Relaxed surfaces of TiMn2GaC2 (P63/mmc)

Miller indices refer to the conventional cell with roughly a = 2.9 Å, c = 17.4 Å. A slab's termination, or an adsorbate's site, needn't be the most stable one. Unless it was free, the lattice is the bulk crystal's, which may come from another functional.

A (0001) slab (4 C, 2 Ga, 4 Mn and 2 Ti atoms, net moment 0.2 μB), relaxed in RPBE with the first 7 atoms held:
12
Lattice="2.9755 0 0 -1.4878 2.5769 0 0 0 30.1375" pbc="T T F"
C 0 1.718 10.385
Ti 0 0 11.736
C 1.488 0.859 13.087
Mn 0 1.718 14.015
Ga 0 0 16.122
Mn 0 1.718 18.229
C 1.488 0.859 19.157
Ga 0 0 7.214
Mn 1.488 0.859 9.453
Ti 0 0 20.49
C 0 1.718 21.901
Mn 1.488 0.859 22.743

A (0001) slab with H added as an adsorbate (12 C, 6 Ga, 1 H, 12 Mn and 6 Ti atoms, net moment 0.2 μB), relaxed in RPBE with the first 27 atoms held:
37
Lattice="0 5.1538 0 -4.4633 2.5769 0 0 0 30.1375" pbc="T T F"
Ga 0 0 5.964
Ga -1.488 2.577 5.964
Ga -2.976 5.154 5.964
Mn -1.488 0.859 8.203
Mn -2.976 3.436 8.203
Mn 0 3.436 8.203
C -2.976 1.718 9.135
C 0 1.718 9.135
C -1.488 4.295 9.135
Ti 0 0 10.486
Ti -1.488 2.577 10.486
Ti -2.976 5.154 10.486
C -1.488 0.859 11.837
C -2.976 3.436 11.837
C 0 3.436 11.837
Mn -2.976 1.718 12.765
Mn 0 1.718 12.765
Mn -1.488 4.295 12.765
Ga 0 0 14.872
Ga -1.488 2.577 14.872
Ga -2.976 5.154 14.872
Mn -2.976 1.718 16.979
Mn 0 1.718 16.979
Mn -1.488 4.295 16.979
C -1.488 0.859 17.907
C -2.976 3.436 17.907
C 0 3.436 17.907
Ti 0 0 19.224
Ti -1.488 2.577 19.258
Ti -2.976 5.154 19.258
C -2.953 1.705 20.627
C 0 1.744 20.627
C -1.511 4.282 20.627
Mn -1.44 0.831 21.511
Mn -3.024 3.409 21.511
Mn 0 3.491 21.511
H 0 0 22.501

A (0001) slab with N added as an adsorbate (12 C, 6 Ga, 12 Mn, 1 N and 6 Ti atoms, net moment 3.1 μB), relaxed in RPBE with the first 27 atoms held:
37
Lattice="0 5.1538 0 -4.4633 2.5769 0 0 0 30.1375" pbc="T T F"
Ga 0 0 5.964
Ga -1.488 2.577 5.964
Ga -2.976 5.154 5.964
Mn -1.488 0.859 8.203
Mn -2.976 3.436 8.203
Mn 0 3.436 8.203
C -2.976 1.718 9.135
C 0 1.718 9.135
C -1.488 4.295 9.135
Ti 0 0 10.486
Ti -1.488 2.577 10.486
Ti -2.976 5.154 10.486
C -1.488 0.859 11.837
C -2.976 3.436 11.837
C 0 3.436 11.837
Mn -2.976 1.718 12.765
Mn 0 1.718 12.765
Mn -1.488 4.295 12.765
Ga 0 0 14.872
Ga -1.488 2.577 14.872
Ga -2.976 5.154 14.872
Mn -2.976 1.718 16.979
Mn 0 1.718 16.979
Mn -1.488 4.295 16.979
C -1.488 0.859 17.907
C -2.976 3.436 17.907
C 0 3.436 17.907
Ti -0.024 0.014 19.258
Ti -1.463 2.591 19.258
Ti -2.976 5.125 19.258
C -2.976 1.718 20.401
C 0 1.718 20.759
C -1.488 4.295 20.759
Mn -1.633 0.943 21.536
Mn -2.976 3.268 21.536
Mn -4.318 6.097 21.536
N -2.976 1.718 22.611
